Relaxed crystal structures

WO2 (P21), relaxed in r2SCAN+U:
{"group": "P2_1", "cell": {"a": 5.7, "b": 4.808, "c": 7.295, "beta": 100.86}, "sites": [["W", "2a", 0.5548, 0, 0.3196], ["W", "2a", 0.1073, 0.0116, 0.3318], ["W", "2a", 0.2505, -0.0143, 0.0173], ["O", "2a", 0.3058, 0.2914, 0.215], ["O", "2a", 0.0143, 0.7477, 0.1114], ["O", "2a", 0.5331, 0.7415, 0.1055], ["O", "2a", 0.3682, 0.768, 0.4632], ["O", "2a", 0.8052, 0.2176, 0.2161], ["O", "2a", 0.8596, 0.7833, 0.4536]]}
